Relaxed structures: Li2TlICl2

In Li2TlICl2, every Tl atom was replaced by K, In or Cs. Each began in the structure of Li2TlICl2, and the atoms and the lattice relaxed within its symmetry.

Li2TlICl2 (I-42m), relaxed in rMS-RPBEl (VASP):
{"group": "I-42m", "cell": {"a": 5.923, "c": 20.125}, "sites": [["Cl", "4c", 0, 0.5, 0], ["Cl", "4e", 0, 0, 0.1362], ["I", "4e", 0, 0, 0.3459], ["Li", "8i", 0.2236, 0.2236, 0.0656], ["Tl", "4d", 0, 0.5, 0.25]]}

Li2TlICl2 (I-42m), relaxed in LDA (SIESTA):
{"group": "I-42m", "cell": {"a": 5.597, "c": 19.037}, "sites": [["Cl", "4c", 0, 0.5, 0], ["Cl", "4e", 0, 0, 0.1461], ["I", "4e", 0, 0, 0.3491], ["Li", "8i", 0.2233, 0.2233, 0.0664], ["Tl", "4d", 0, 0.5, 0.25]]}

Li2KICl2 (I-42m), relaxed in PBEsol (Quantum ESPRESSO):
{"group": "I-42m", "cell": {"a": 5.726, "c": 19.04}, "sites": [["Cl", "4c", 0, 0.5, 0], ["Cl", "4e", 0, 0, 0.1434], ["I", "4e", 0, 0, 0.3494], ["K", "4d", 0, 0.5, 0.25], ["Li", "8i", 0.2254, 0.2254, 0.0656]]}

Li2KICl2 (I-42m), relaxed in r2SCAN (our DFT code):
{"group": "I-42m", "cell": {"a": 5.785, "c": 19.228}, "sites": [["Cl", "4c", 0, 0.5, 0], ["Cl", "4e", 0, 0, 0.1418], ["I", "4e", 0, 0, 0.3495], ["K", "4d", 0, 0.5, 0.25], ["Li", "8i", 0.226, 0.226, 0.0652]]}

Li2KICl2 (I-42m), relaxed in LDA (SIESTA):
{"group": "I-42m", "cell": {"a": 5.607, "c": 18.867}, "sites": [["Cl", "4c", 0, 0.5, 0], ["Cl", "4e", 0, 0, 0.1487], ["I", "4e", 0, 0, 0.3489], ["K", "4d", 0, 0.5, 0.25], ["Li", "8i", 0.224, 0.224, 0.0671]]}

Li2InICl2 (I-42m), unstable to distortion according to a learned potential, relaxed in PBEsol (Quantum ESPRESSO):
{"group": "I-42m", "cell": {"a": 5.639, "c": 19.382}, "sites": [["Cl", "4c", 0, 0.5, 0], ["Cl", "4e", 0, 0, 0.1433], ["I", "4e", 0, 0, 0.3477], ["In", "4d", 0, 0.5, 0.25], ["Li", "8i", 0.2239, 0.2239, 0.0664]]}

Li2InICl2 (I-42m), unstable to distortion according to a learned potential, relaxed in r2SCAN (our DFT code):
{"group": "I-42m", "cell": {"a": 5.745, "c": 19.509}, "sites": [["Cl", "4c", 0, 0.5, 0], ["Cl", "4e", 0, 0, 0.1395], ["I", "4e", 0, 0, 0.3488], ["In", "4d", 0, 0.5, 0.25], ["Li", "8i", 0.2248, 0.2248, 0.0649]]}

Li2InICl2 (I-42m), unstable to distortion according to a learned potential, relaxed in rMS-RPBEl (VASP):
{"group": "I-42m", "cell": {"a": 5.929, "c": 19.877}, "sites": [["Cl", "4c", 0, 0.5, 0], ["Cl", "4e", 0, 0, 0.1327], ["I", "4e", 0, 0, 0.3444], ["In", "4d", 0, 0.5, 0.25], ["Li", "8i", 0.2284, 0.2284, 0.0628]]}

Li2InICl2 (I-42m), unstable to distortion according to a learned potential, relaxed in LDA (SIESTA):
{"group": "I-42m", "cell": {"a": 5.572, "c": 19.132}, "sites": [["Cl", "4c", 0, 0.5, 0], ["Cl", "4e", 0, 0, 0.1465], ["I", "4e", 0, 0, 0.3487], ["In", "4d", 0, 0.5, 0.25], ["Li", "8i", 0.2231, 0.2231, 0.0668]]}

Li2CsICl2 (I-42m), relaxed in PBEsol (Quantum ESPRESSO):
{"group": "I-42m", "cell": {"a": 6.1, "c": 18.258}, "sites": [["Cl", "4c", 0, 0.5, 0], ["Cl", "4e", 0, 0, 0.1305], ["Cs", "4d", 0, 0.5, 0.25], ["I", "4e", 0, 0, 0.3633], ["Li", "8i", 0.2263, 0.2263, 0.0559]]}

Li2CsICl2 (I-42m), relaxed in r2SCAN (our DFT code):
{"group": "I-42m", "cell": {"a": 6.163, "c": 18.641}, "sites": [["Cl", "4c", 0, 0.5, 0], ["Cl", "4e", 0, 0, 0.1288], ["Cs", "4d", 0, 0.5, 0.25], ["I", "4e", 0, 0, 0.3642], ["Li", "8i", 0.2266, 0.2266, 0.0556]]}

Li2CsICl2 (I-42m), relaxed in rMS-RPBEl (VASP):
{"group": "I-42m", "cell": {"a": 6.37, "c": 19.446}, "sites": [["Cl", "4c", 0, 0.5, 0], ["Cl", "4e", 0, 0, 0.1219], ["Cs", "4d", 0, 0.5, 0.25], ["I", "4e", 0, 0, 0.3618], ["Li", "8i", 0.2258, 0.2258, 0.0541]]}

Li2KICl2 (I-42m), held on the lattice of Li2TlICl2, relaxed in HSE06 (our DFT code):
{"group": "I-42m", "cell": {"a": 5.815, "c": 19.485}, "sites": [["Cl", "4c", 0, 0.5, 0], ["Cl", "4e", 0, 0, 0.1393], ["I", "4e", 0, 0, 0.3487], ["K", "4d", 0, 0.5, 0.25], ["Li", "8i", 0.2262, 0.2262, 0.0648]]}

Li2KICl2 (I-42m), held on the lattice of Li2TlICl2, relaxed in PBEsol (Quantum ESPRESSO):
{"group": "I-42m", "cell": {"a": 5.678, "c": 19.267}, "sites": [["Cl", "4c", 0, 0.5, 0], ["Cl", "4e", 0, 0, 0.1445], ["I", "4e", 0, 0, 0.3493], ["K", "4d", 0, 0.5, 0.25], ["Li", "8i", 0.2249, 0.2249, 0.0662]]}

Li2KICl2 (I-42m), held on the lattice of Li2TlICl2, relaxed in r2SCAN (our DFT code):
{"group": "I-42m", "cell": {"a": 5.77, "c": 19.427}, "sites": [["Cl", "4c", 0, 0.5, 0], ["Cl", "4e", 0, 0, 0.1421], ["I", "4e", 0, 0, 0.3493], ["K", "4d", 0, 0.5, 0.25], ["Li", "8i", 0.2258, 0.2258, 0.0655]]}

Li2KICl2 (I-42m), held on the lattice of Li2TlICl2, relaxed in rMS-RPBEl (VASP):
{"group": "I-42m", "cell": {"a": 5.949, "c": 20.1}, "sites": [["Cl", "4c", 0, 0.5, 0], ["Cl", "4e", 0, 0, 0.1348], ["I", "4e", 0, 0, 0.3483], ["K", "4d", 0, 0.5, 0.25], ["Li", "8i", 0.2286, 0.2286, 0.0628]]}

Li2KICl2 (I-42m), held on the lattice of Li2TlICl2, relaxed in LDA (SIESTA):
{"group": "I-42m", "cell": {"a": 5.597, "c": 19.036}, "sites": [["Cl", "4c", 0, 0.5, 0], ["Cl", "4e", 0, 0, 0.1489], ["I", "4e", 0, 0, 0.3487], ["K", "4d", 0, 0.5, 0.25], ["Li", "8i", 0.2239, 0.2239, 0.0674]]}
